Relaxed structures: Zn3Lu on amorphous SiO2

The learned potential PET-MAD made the oxide and the electrode by melting and quenching. DFT then relaxed the atoms toward forces of 0.1 eV/Å.

A periodic stack of oxide and electrode (Lu16O68Si34Zn49), relaxed in r2SCAN:
167
Lattice="10.5 0 0 0 10.5 0 0 0 25.7728" pbc="T T T"
O 5.063 0.312 0.02
O 4.108 2.748 0.107
Si 2.293 7.954 0.128
O 1.862 6.388 0.225
O 6.488 8.597 0.24
O 8.961 9.636 0.428
O 8.363 3.991 0.451
Si 5.023 9.272 0.532
Si 2.833 3.263 0.941
Si 7.843 8.714 1.131
O 6.525 2.217 1.158
O 1.796 8.91 1.333
O 8.556 7.274 1.484
O 2.157 2.041 1.74
Si 7.89 2.948 1.651
O 9.006 1.792 1.962
O 3.306 4.388 2.005
O 4.776 9.332 2.132
O 7.356 9.254 2.577
O 0.014 10.092 2.779
Si 1.529 9.44 2.866
Si 8.755 6.898 3.033
O 7.546 3.704 3.062
Si 9.746 0.982 3.189
Si 1.973 1.785 3.336
Si 5.893 9.579 3.261
O 2.404 0.203 3.472
O 9.718 5.609 3.477
Si 3.567 4.294 3.608
O 6.079 0.617 3.724
O 1.907 8.123 3.742
O 0.42 1.942 3.76
O 7.348 6.711 3.825
O 5.105 3.938 3.874
O 2.76 2.961 4.133
O 9.623 7.885 4.055
O 3.189 5.74 4.226
O 8.673 0.712 4.362
Si 6.598 3.742 4.405
O 5.502 8.751 4.565
Si 10.126 6.507 4.82
Si 7.17 0.902 4.9
Si 2.445 7.049 4.868
O 6.869 2.424 5.315
Si 7.387 6.396 5.434
O 6.838 4.901 5.515
O 1.048 6.388 5.478
O 8.987 6.268 6.009
O 3.2 7.771 6.043
O 6.886 10.359 6.138
Si 5.794 8.905 6.205
O 6.754 7.525 6.359
Lu 3.224 9.038 7.697
Lu 6.381 0.462 8.31
Zn 1.062 1.034 8.302
Lu 9.467 6.282 8.353
Zn 3.607 1.388 8.465
Zn 10.016 3.181 8.644
Zn 2.045 3.546 8.771
Zn 0.309 9.196 8.826
Zn 9.118 0.95 9.17
Zn 4.567 3.538 9.346
Zn 1.46 7.119 9.581
Zn 8.536 8.862 9.582
Zn 5.509 5.833 9.665
Zn 6.126 8.349 9.699
Lu 7.476 3.619 9.974
Zn 3.82 7.682 10.13
Zn 4.361 10.089 10.227
Zn 0.223 4.766 10.452
Zn 7.733 6.519 10.631
Zn 5.403 1.689 10.75
Zn 2.041 9.396 10.94
Lu 2.071 1.856 11.025
Lu 3.021 5.252 11.108
Zn 10.272 10.422 11.22
Zn 9.654 2.363 11.416
Lu 7.314 10.146 11.735
Lu 10.227 7.649 11.82
Zn 4.334 3.128 12.413
Zn 6.133 4.938 12.446
Zn 5.125 7.446 12.419
Zn 7.119 2.518 12.746
Zn 2.604 7.677 12.727
Zn 1.226 3.815 12.77
Lu 9.016 4.697 13.027
Zn 7.577 7.352 13.039
Lu 4.091 10.473 13.121
Lu 10.347 1.296 13.983
Zn 1.106 6.098 14.014
Zn 2.605 2.208 14.126
Lu 3.861 5.304 14.385
Zn 0.948 8.821 14.351
Zn 8.777 9.356 14.42
Zn 6.95 0.676 14.474
Zn 6.071 8.608 14.591
Zn 5.117 2.428 14.685
Zn 9.456 6.986 14.746
Zn 6.797 5.897 15.032
Zn 3.562 8.367 14.951
Zn 0.947 3.893 15.279
Zn 2.166 0.027 15.734
Zn 4.824 10.375 16.161
Zn 8.59 0.987 16.349
Lu 8.525 3.921 16.445
Zn 5.508 4.291 16.522
Zn 2.049 7.561 16.613
Zn 0.412 1.67 16.809
Zn 6.289 1.87 16.839
Zn 7.186 9.45 16.787
Zn 2.73 5.224 16.927
Zn 0.032 6.154 16.93
Zn 8.095 7.102 16.909
Lu 3.267 2.349 17.037
Lu 5.131 7.266 17.137
Lu 10.282 9.301 17.203
Zn 0.709 3.899 17.819
O 3.353 10.195 19.55
O 3.473 2.496 19.614
O 4.712 5.064 19.686
O 4.987 7.784 19.706
O 7.946 0.909 19.814
O 10.043 9.637 19.866
Si 4.609 9.359 20.199
O 5.692 0.069 20.297
O 5.908 2.795 20.314
Si 3.021 1.093 20.361
Si 4.498 3.587 20.375
O 1.423 1.079 20.559
Si 6.614 1.386 20.619
Si 4.948 6.375 20.652
Si 8.663 10.229 20.651
Si 0.468 10.397 21.07
O 7.611 9.206 21.372
O 6.272 5.995 21.558
O 3.671 6.425 21.66
O 4.144 9.038 21.726
O 9.62 0.449 21.791
O 3.808 1.098 21.8
O 3.888 3.876 21.867
O 7.179 1.579 22.139
O 1.239 9.436 22.107
Si 4.21 10.306 22.742
Si 3.625 5.227 22.777
Si 7.004 9.126 22.915
Si 6.335 6.152 23.223
O 5.772 10.199 23.24
O 6.299 7.753 23.31
Si 7.535 2.117 23.619
O 8.495 3.42 23.591
O 2.235 5.251 23.594
O 4.939 5.467 23.738
Si 1.498 9.671 23.701
O 8.373 9.226 23.758
O 3.001 10.318 23.831
O 7.591 5.671 24.143
O 6.111 2.365 24.352
O 0.246 10.474 24.361
O 1.56 8.284 24.487
O 8.36 1.123 24.588
Si 8.694 4.582 24.716
O 10.221 5.195 24.698
Si 9.172 10.252 24.716
Si 1.343 5.21 24.978
O 1.716 3.823 25.7
O 3.886 8.287 25.7
Si 5.46 1.891 25.762

A periodic stack of oxide and electrode (Lu16O68Si34Zn49), relaxed in r2SCAN:
167
Lattice="10.5 0 0 0 10.5 0 0 0 26.5417" pbc="T T T"
O 3.559 0.663 0.142
O 6.809 7.603 0.052
O 2.571 4.194 0.688
O 10.103 8.285 0.933
O 5.289 9.411 1.093
Si 0.482 6.946 1.194
Si 6.554 8.486 1.411
O 10.012 5.67 1.499
Si 4.116 10.44 1.452
O 7.835 9.443 1.589
O 10.003 0.294 1.921
O 1.53 2.035 2.028
Si 9.385 9.303 1.992
O 2.897 9.531 1.992
Si 2.256 3.503 2.139
O 9.674 3.033 2.314
O 4.715 1.078 2.428
O 1.441 7.357 2.442
Si 0.039 1.659 2.594
Si 10.15 4.556 2.675
O 6.269 7.647 2.79
O 3.576 3.311 3.027
O 1.243 4.448 2.979
Si 2.502 8.393 3.067
O 3.767 7.476 3.504
O 9.482 8.632 3.466
Si 4.3 2.012 3.674
O 9.387 5.205 3.91
Si 5.207 8.009 4
O 0.091 1.332 4.193
O 2.004 9.273 4.341
O 5.16 9.618 4.335
O 5.538 2.684 4.488
O 3.386 1.139 4.676
O 8.25 2.805 4.736
O 7 5.034 5.03
Si 8.947 8.668 5
O 7.513 9.343 5.093
Si 6.767 3.396 5.184
Si 8.558 5.553 5.226
Si 2.732 10.316 5.359
O 8.863 7.114 5.558
O 5.552 7.646 5.578
Si 10.489 0.721 5.684
Si 6.042 9.416 5.837
O 9.905 9.718 5.791
O 1.51 0.566 6.245
Si 8.706 2.972 6.329
O 9.216 4.589 6.468
O 3.444 9.548 6.572
O 9.743 1.802 6.669
O 7.112 3.017 6.78
Lu 4.38 7.7 7.681
Lu 2.497 0.177 8.311
Zn 6.017 10.115 8.341
Lu 9.578 5.955 8.497
Zn 2.411 5.344 8.689
Zn 6.647 5.692 8.832
Zn 1.6 7.672 8.761
Zn 7.468 8.066 8.828
Zn 9.881 8.914 8.897
Zn 2.952 2.962 9.05
Zn 5.078 1.742 9.438
Zn 3.948 9.165 10.034
Zn 4.678 4.721 10.071
Zn 0.857 1.652 10.293
Zn 7.493 2.371 10.338
Zn 9.209 0.428 10.426
Zn 9.939 3.728 10.514
Zn 3.131 6.792 10.671
Zn 5.633 7.352 10.65
Zn 0.539 6.207 10.862
Zn 8.764 7.947 11.034
Lu 1.204 9.251 11.125
Zn 3.268 0.983 11.197
Lu 6.424 10.249 11.242
Lu 7.539 5.196 11.425
Lu 2.213 3.787 11.743
Zn 5.234 2.826 11.893
Zn 3.86 8.777 12.512
Zn 4.603 5.606 12.575
Zn 9.346 9.834 12.798
Zn 0.935 1.007 12.855
Lu 8.799 2.27 12.922
Zn 10.295 4.881 12.959
Zn 2.143 6.617 13.004
Zn 10.254 7.48 13.005
Zn 6.493 7.427 13.155
Zn 6.102 1.679 13.976
Zn 5.58 9.654 13.986
Zn 1.66 9.049 14.073
Zn 8.479 6.168 14.155
Lu 3.341 1.19 14.254
Zn 0.893 3.121 14.399
Zn 3.046 4.537 14.472
Zn 7.878 10.435 14.624
Lu 6.199 4.542 14.775
Lu 4.11 7.351 15.096
Zn 9.39 8.464 15.239
Zn 9.247 4.003 15.551
Lu 0.74 6.247 15.58
Lu 0.119 0.536 15.712
Zn 6.88 8.097 15.769
Zn 7.628 2.205 15.905
Zn 5.599 0.137 16.342
Zn 4.753 2.503 16.497
Zn 4.066 4.848 16.716
Zn 8.504 6.256 16.682
Zn 1.833 8.835 16.725
Zn 2.956 0.586 16.983
Lu 1.718 3.357 17.14
Zn 8.183 0.136 17.189
Zn 4.262 8.839 17.648
Zn 2.717 6.59 17.724
Lu 5.911 6.436 18.057
Lu 9.71 8.396 18.125
Zn 6.667 9.142 18.359
O 0.433 3.292 19.171
O 2.565 2.117 20.109
O 6.182 5.7 20.25
O 5.099 1.058 20.346
Si 0.971 2.156 20.338
O 8.719 4.333 20.359
Si 10.34 4.29 20.424
O 0.342 0.671 20.51
O 10.454 8.416 20.529
Si 4.008 2.208 20.817
O 4.563 3.709 20.845
O 0.341 5.779 20.899
Si 7.66 5.371 20.999
O 8.449 6.74 21.325
Si 0.219 9.833 21.418
O 0.454 3.2 21.499
Si 5.356 4.917 21.527
Si 10.039 7.081 21.454
Si 5.016 0.379 21.846
O 4.252 9.458 21.981
O 6.827 4.638 22.223
O 3.933 1.565 22.332
O 1.59 9.628 22.254
O 9.376 9.816 22.36
O 4.381 5.696 22.52
O 6.369 0.428 22.724
O 10.249 7.531 23.019
Si 2.985 9.228 22.99
O 2.979 7.678 23.444
Si 9.317 8.758 23.641
O 10.479 1.78 23.732
Si 4.016 6.513 23.887
O 7.959 8.011 24.125
O 3.228 10.128 24.303
Si 6.457 0.586 24.351
O 5.408 7.15 24.436
O 7.941 1.153 24.739
Si 9.56 0.919 24.828
O 5.165 1.463 24.816
O 9.806 9.787 24.817
O 2.457 2.063 24.855
Si 0.898 2.476 24.947
O 3.281 5.525 24.956
Si 6.6 8.067 25.046
O 6.212 9.634 25.014
Si 3.621 0.972 25.12
O 0.976 4.095 25.157
Si 2.054 5.067 25.941
O 10.399 1.686 26.044
O 1.361 6.455 26.45

A periodic stack of oxide and electrode (Lu16O68Si34Zn49), relaxed in r2SCAN:
167
Lattice="10.5 0 0 0 10.5 0 0 0 26.8999" pbc="T T T"
O 3.687 2.244 0.032
O 3.365 6.789 0.113
Si 1.358 9.583 0.32
Si 2.783 5.318 0.387
O 0.714 8.123 0.431
O 0.38 2.139 0.655
Si 0.086 6.67 0.693
O 1.25 5.554 0.895
O 6.129 8.283 1.347
O 3.558 4.408 1.505
Si 3.645 2.775 1.576
O 1.253 10.404 1.722
O 9.567 6.868 1.918
Si 0.956 1.478 2.03
O 4.928 2.166 2.33
O 2.335 2.241 2.38
O 6.71 0.158 2.548
Si 6.478 9.038 2.731
Si 5.964 1.401 3.301
O 10.397 1.611 3.261
O 7.871 8.386 3.335
Si 9.102 7.301 3.389
O 5.093 8.883 3.62
O 6.909 2.585 3.893
O 8.565 5.949 4.087
O 10.475 7.714 4.222
O 5.274 0.696 4.603
Si 10.106 2.216 4.735
O 10.176 3.834 4.658
Si 4.344 9.859 4.713
O 2.789 10.473 4.656
O 4.403 4.633 4.956
O 2.02 5.901 5.072
Si 9.232 5.04 5.241
Si 7.35 2.858 5.443
Si 0.812 6.996 5.446
O 8.686 1.854 5.503
O 3.355 2.266 5.623
O 0.766 1.585 5.714
Si 2.336 1.031 5.829
O 7.943 4.302 5.888
Si 3.359 5.499 5.879
Si 4.438 3.358 6.043
O 10.172 6.027 6.142
O 4.253 9.044 6.088
O 5.937 2.8 6.292
O 1.609 8.114 6.293
O 3.75 6.723 6.873
O 3.558 4.321 7.117
Si 3.111 8.31 7.087
O 2.27 0.562 7.372
Lu 0.35 1.411 8.235
Zn 9.353 3.884 9.032
Lu 3.924 5.697 8.995
Zn 7.436 5.946 9.338
Lu 3.259 10.128 9.258
Zn 7.684 2.266 9.44
Zn 5.144 1.812 9.543
Zn 1.228 3.857 9.625
Zn 5.991 8.107 9.603
Zn 6.754 10.452 9.736
Zn 1.524 7.67 9.816
Zn 10.282 5.908 10.057
Zn 5.959 4.044 10.202
Zn 0.528 10.022 10.242
Lu 8.707 8.298 10.534
Zn 3.497 3.373 10.569
Zn 1.698 1.602 10.781
Zn 3.776 7.689 11
Zn 9.087 0.888 11.257
Zn 5.966 6.34 11.41
Zn 6.636 1.85 11.72
Zn 4.024 1.248 11.865
Lu 8.313 4.527 11.861
Lu 1.951 5.529 11.931
Zn 0.076 2.982 12.079
Zn 0.777 8.451 12.077
Lu 5.88 9.464 12.277
Zn 2.956 9.569 12.362
Lu 5.121 3.855 13.086
Zn 9.994 6.717 13.11
Zn 2.458 2.882 13.182
Zn 8.842 9.498 13.177
Zn 4.337 6.767 13.301
Lu 0.785 0.529 13.463
Lu 7.372 7.162 14.038
Lu 8.285 1.749 14.111
Zn 7.465 4.448 14.647
Lu 1.841 7.882 14.601
Lu 4.171 0.634 14.704
Lu 10.446 4.456 14.772
Zn 2.846 5.008 14.823
Zn 4.848 8.336 15.155
Zn 6.865 10.048 15.295
Zn 5.295 5.605 15.485
Zn 1.951 2.232 15.712
Zn 6.126 2.46 15.824
Zn 9.453 9.903 15.762
Zn 9.74 7.339 15.973
Zn 1.501 10.311 16.281
Zn 10.157 1.755 16.479
Zn 4.006 3.209 16.679
Zn 8.399 3.432 16.707
Zn 7.756 5.98 16.814
Zn 1.459 6.535 17.02
Zn 3.114 8.49 17.142
Zn 7.791 8.549 17.136
Zn 1.69 4.069 17.258
Zn 5.361 9.604 17.307
Zn 3.664 5.656 17.443
Zn 3.481 0.775 17.48
Zn 5.644 7.168 17.486
Zn 6.085 4.295 17.604
Zn 9.956 5.213 17.567
Lu 7.346 1.066 18
Lu 0.1 8.937 18.33
O 6.534 1.823 19.766
Si 9.451 0.984 19.978
O 10.309 2.415 20.15
O 0.12 10.189 20.351
O 0.478 7.658 20.581
O 0.894 4.816 20.859
Si 6.824 1.244 21.217
O 8.449 0.97 21.318
Si 0.103 3.43 21.347
O 5.987 10.328 21.375
Si 0.919 6.313 21.497
Si 0.242 9.044 21.518
O 2.362 6.704 22.144
O 9.287 3.999 22.163
O 9.334 8.985 22.267
O 6.373 2.127 22.543
O 0.94 2.591 22.477
O 4.196 8.616 22.492
O 1.533 9.132 22.503
O 10.277 6.364 22.653
Si 5.493 9.567 22.708
Si 2.735 8.086 22.941
O 6.791 8.693 23.205
Si 9.636 5.049 23.361
Si 8.35 9.036 23.539
O 5.061 0.229 23.78
Si 5.68 1.739 23.956
Si 0.798 2.859 24.069
O 0.371 4.42 24.225
O 8.403 10.498 24.223
O 8.369 5.456 24.274
O 4.615 2.856 24.449
O 2.724 7.836 24.55
O 8.918 7.991 24.622
O 2.141 2.365 24.783
O 10.148 2.071 24.881
O 6.68 1.642 25.232
Si 8.509 6.639 25.387
Si 3.414 3.003 25.516
Si 7.688 0.453 25.61
O 5.026 8.249 25.743
O 3 4.53 25.879
Si 3.463 8.038 25.986
O 0.578 10.447 26.103
Si 10.241 1.321 26.3
O 9.721 6.187 26.334
O 7.186 6.93 26.256
O 7.067 9.645 26.286
Si 6.354 8.266 26.647
O 8.722 1.004 26.712
O 2.883 9.351 26.743

A periodic stack of oxide and electrode (Lu16O68Si34Zn49), relaxed in r2SCAN:
167
Lattice="10.5 0 0 0 10.5 0 0 0 26.4519" pbc="T T T"
Si 7.809 4.416 0.035
O 3.875 9.152 0.024
O 6.534 5.398 0.051
O 9.144 5.141 0.589
Si 5.049 5.798 0.554
O 0.481 3.17 0.666
O 3.043 2.568 0.969
O 7.574 3.129 0.989
O 8.831 9.605 1.033
O 1.153 5.633 1.225
Si 10.45 4.555 1.325
O 5.013 7.186 1.395
O 4.54 4.636 1.535
Si 3.94 8.398 1.474
O 2.478 7.825 1.836
O 5.402 2.193 2.046
Si 4.099 3.17 2.026
O 10.343 7.721 2.133
Si 1.24 6.908 2.225
Si 9.669 9.17 2.344
Si 6.914 2.66 2.385
O 4.338 9.435 2.626
O 0.374 10.179 2.729
O 10.105 4.405 2.921
O 7.881 1.544 3.089
O 3.442 3.344 3.479
O 6.759 3.871 3.485
O 8.612 9.202 3.589
O 1.35 6.25 3.72
O 7.905 6.69 3.817
O 1.942 1.327 4.056
Si 0.799 0.212 4.21
Si 0.432 4.989 4.197
Si 4.768 9.568 4.175
O 5.166 0.618 4.415
Si 7.623 8.213 4.378
O 6.103 8.656 4.392
Si 8.511 1.447 4.606
Si 2.494 2.745 4.652
O 9.988 0.941 4.796
O 1.255 3.805 4.863
Si 7.046 3.717 5.074
O 8.485 2.968 5.203
O 3.667 9.135 5.241
O 1.185 9.511 5.221
O 9.915 5.685 5.332
Si 8.349 6.183 5.32
O 7.497 0.585 5.545
Si 5.953 1.085 5.747
O 5.95 2.752 5.782
O 7.229 5.135 5.809
O 8.149 7.722 5.933
O 3.195 2.562 6.046
Si 2.449 9.412 6.386
O 5.271 0.627 7.092
Lu 0.518 6.912 7.316
Zn 3.26 7.283 7.507
Zn 1.393 0.953 7.776
Lu 4.234 2.415 7.808
Zn 8.754 2.707 8.195
Zn 0.791 3.43 8.249
Zn 2.674 5.063 8.258
Zn 8.268 0.176 8.547
Zn 9.339 5.084 8.576
Lu 7.867 7.597 8.796
Zn 10.303 9.434 8.769
Zn 5.827 9.982 8.819
Zn 5 7.617 9.203
Lu 2.643 9.521 9.311
Zn 6.819 1.99 9.527
Zn 7.125 4.472 9.515
Zn 4.764 5.009 9.481
Zn 0.875 5.251 10.04
Lu 10.444 1.423 10.139
Zn 0.415 7.611 10.273
Zn 4.554 1.018 10.449
Zn 2.957 6.729 10.632
Lu 2.843 3.248 10.747
Zn 8.882 5.429 11.169
Zn 4.88 9.117 11.249
Lu 7.585 10.315 11.271
Zn 5.59 3.216 11.498
Lu 6.109 6.378 11.599
Zn 8.117 2.803 11.664
Zn 0.151 3.695 11.759
Zn 8.724 7.843 11.829
Zn 2.247 0.52 11.88
Zn 0.252 9.464 11.898
Zn 3.268 5.349 12.7
Zn 9.872 1.293 13.012
Lu 0.533 6.365 13.088
Lu 4.64 1.023 13.449
Lu 3.243 8.318 13.365
Zn 6.245 8.69 13.61
Zn 6.873 4.029 13.666
Zn 9.365 3.966 13.812
Zn 7.533 1.296 13.917
Zn 8.087 6.426 13.875
Lu 1.679 2.94 13.969
Zn 1.365 10.486 14.25
Zn 4.432 3.838 14.284
Zn 5.474 6.231 14.397
Lu 9.117 9.279 14.377
Zn 2.818 5.91 15.223
Zn 1.339 7.935 15.448
Zn 6.59 2.647 15.829
Zn 0.294 4.717 15.823
Zn 3.362 9.998 15.821
Zn 9.605 6.877 15.936
Zn 8.06 4.794 16
Lu 9.481 1.928 16.07
Zn 4.444 7.771 16.131
Zn 4.25 2.009 16.197
Zn 7.027 7.355 16.176
Lu 6.254 10.278 16.168
Zn 1.873 1.422 16.563
Zn 2.497 3.821 16.658
Zn 0.488 9.935 16.702
Lu 5.207 4.888 16.987
Zn 8.743 9.025 17.143
O 5.35 4.544 19.256
O 7.928 3.653 20.208
O 3.012 2.704 20.269
Si 4.115 3.951 20.32
O 0.249 3.741 20.385
Si 6.536 4.459 20.515
O 2.861 5.003 20.615
Si 1.818 3.717 20.891
O 9.502 1.528 20.964
Si 9.314 3.146 20.972
O 6.868 5.939 21.078
O 0.39 9.661 21.118
O 8.96 7.537 21.216
O 5.351 3.735 21.418
Si 10.146 0.412 21.937
Si 9.969 8.569 21.947
Si 7.746 6.869 22.084
O 1.678 3.43 22.48
O 9.014 3.53 22.504
O 9.111 9.828 22.636
O 6.965 8.094 22.806
O 0.275 7.696 23.049
O 0.503 1.079 23.148
O 8.335 5.946 23.268
O 2.62 5.564 23.488
Si 9.023 4.564 23.738
Si 1.605 4.348 23.8
O 0.075 4.798 24.106
O 3.553 7.911 24.088
O 5.276 9.872 24.073
Si 6.62 8.896 24.17
O 1.375 9.515 24.539
Si 0.625 8.081 24.593
Si 0.753 0.493 24.655
Si 2.974 6.545 24.706
O 8.161 3.965 24.964
Si 4.511 8.788 25.037
O 7.689 9.72 25.013
O 2.185 3.75 25.172
O 5.885 7.878 25.232
O 1.54 6.99 25.336
O 9.865 0.434 25.472
O 9.777 8.253 25.459
O 1.749 1.327 25.572
O 3.976 5.92 25.792
Si 9.02 9.626 25.883
Si 1.856 2.717 26.366

A periodic stack of oxide and electrode (Lu16O68Si34Zn49), relaxed in r2SCAN:
167
Lattice="10.5 0 0 0 10.5 0 0 0 26.8262" pbc="T T T"
Si 0.644 0.191 0.039
Si 0.724 5.806 0.374
O 1.383 1.577 0.551
Si 0.415 2.887 0.72
O 7.27 9.603 0.754
O 4.816 7.84 0.992
O 0.856 4.374 1.151
O 0.866 9.551 1.179
Si 5.536 4.877 1.355
O 0.466 6.95 1.493
O 6.826 5.928 1.552
O 9.815 2.439 1.839
O 4.125 5.549 1.821
Si 4.072 7.144 2.246
Si 1.076 8.28 2.181
Si 7.468 9.712 2.336
O 6.158 3.89 2.542
O 2.629 7.855 2.481
O 8.965 10.266 2.599
Si 7.323 5.034 2.845
O 6.336 0.248 2.889
O 8.854 4.59 2.853
Si 9.518 3.18 3.241
O 7.314 8.348 3.212
O 4.927 7.298 3.615
O 0.295 8.704 3.571
Si 9.969 10.096 3.862
O 0.619 0.749 3.987
O 0.424 3.355 4.054
O 4.195 1.206 4.25
O 8.495 2.36 4.206
O 7.089 5.873 4.188
Si 6.459 7.363 4.181
Si 5.625 0.454 4.303
Si 0.782 2.049 4.954
O 5.229 9.576 5.06
O 8.985 10.36 5.168
O 6.662 1.179 5.38
Si 8.482 1.412 5.576
O 2.235 2.189 5.635
Si 3.399 1.033 5.685
O 6.574 7.683 5.778
O 2.674 10.147 6.027
O 10.094 1.959 6.097
Si 5.556 8.776 6.471
O 4.568 1.338 6.799
Si 6.184 1.145 7.218
O 7.876 1.722 7.164
Lu 2.451 8.581 7.311
O 6.538 9.935 7.281
Zn 3.672 5.527 7.391
Zn 1.129 5.709 7.394
Zn 10.363 3.423 7.506
Zn 10.164 7.623 7.569
Zn 8.914 5.45 7.656
Zn 2.322 3.232 8.503
Zn 4.914 7.438 8.553
Zn 6.596 5.554 8.747
Lu 7.863 8.791 8.755
Zn 4.873 3.817 8.882
Zn 0.235 9.706 9.024
Lu 7.838 2.877 9.087
Zn 0.398 1.673 9.37
Zn 4.87 9.632 9.553
Zn 2.687 0.584 9.718
Zn 5.264 1.542 9.745
Zn 0.273 4.432 9.775
Lu 2.933 5.796 10.015
Zn 0.491 7.35 10.009
Zn 8.709 6.068 10.081
Zn 2.736 8.623 10.181
Zn 9.031 0.435 10.598
Zn 6.764 10.168 10.975
Lu 2.426 2.849 11.369
Zn 5.431 3.93 11.363
Lu 6.13 7.112 11.374
Zn 9.848 2.71 11.527
Zn 9.055 8.129 11.514
Zn 7.144 1.949 12.033
Zn 7.972 4.461 11.969
Lu 0.916 10 11.992
Lu 4.278 0.043 12.399
Lu 0.315 5.577 12.357
Zn 2.906 7.794 12.497
Zn 3.589 5.307 12.78
Zn 4.152 2.779 13.606
Lu 7.621 9.445 13.619
Zn 8.325 6.552 13.736
Zn 2.059 1.393 13.868
Zn 4.923 7.828 13.964
Zn 0.035 8.027 14.044
Lu 9.39 2.838 14.32
Zn 1.846 3.92 14.348
Lu 6.13 4.711 14.291
Zn 6.191 1.43 14.406
Zn 10.132 0.026 14.525
Zn 2.207 6.592 14.591
Zn 10.309 5.668 15.197
Lu 2.431 9.461 15.291
Zn 5.41 9.747 15.606
Zn 6.68 7.248 15.72
Zn 7.904 0.287 16.105
Zn 1.096 1.457 16.174
Zn 9.07 7.902 16.204
Zn 7.031 2.792 16.303
Zn 4.116 7.226 16.324
Lu 3.933 2.014 16.357
Zn 3.066 4.861 16.445
Zn 0.646 3.933 16.8
Zn 5.439 4.902 16.956
Zn 10.404 9.846 17.023
Zn 9.317 2.059 17.186
Lu 8.342 5.16 17.28
Lu 1.196 6.938 17.553
O 7.502 4.932 19.137
Si 10.207 3.04 19.177
O 1.558 6.696 19.498
O 1.063 2.367 19.829
O 9.363 3.656 20.45
Si 8.009 4.597 20.623
Si 1.852 6.636 21.067
O 2.287 0.363 21.283
Si 1.257 1.648 21.279
O 2.782 5.329 21.437
O 8.442 5.976 21.356
O 9.389 8.46 21.394
O 10.29 0.871 21.468
O 2.5 8.104 21.478
O 6.908 3.825 21.557
O 0.491 6.416 21.919
Si 9.482 6.959 22.091
Si 9.78 9.912 22.077
Si 2.16 9.511 22.205
O 1.852 2.858 22.256
O 4.415 3.441 22.446
Si 2.92 4.115 22.526
Si 6.005 3.215 22.762
O 0.646 9.469 22.845
O 8.36 10.251 22.755
O 6.448 1.64 23
O 3.055 9.72 23.537
Si 7.667 0.835 23.715
O 9.144 6.89 23.679
O 2.698 4.901 23.971
O 8.853 1.866 24.162
O 6.289 3.935 24.172
O 1.99 7.55 24.516
Si 2.398 9.105 24.89
Si 2.756 6.172 24.988
O 7.282 0.044 25.086
Si 8.863 6.667 25.257
O 4.281 6.609 25.364
O 7.663 5.605 25.529
O 1.24 10.059 25.497
Si 6.86 4.202 25.646
O 6.074 8.375 25.58
Si 9.068 2.098 25.747
O 8.603 8.18 25.818
O 3.543 9.066 26.019
Si 7.369 9.211 26.021
O 10.284 3.111 26.06
O 10.105 6.021 26.064
O 7.726 2.922 26.212
Si 4.684 7.942 26.21
O 2.139 5.845 26.439
O 9.6 0.692 26.479
O 5.591 4.316 26.679
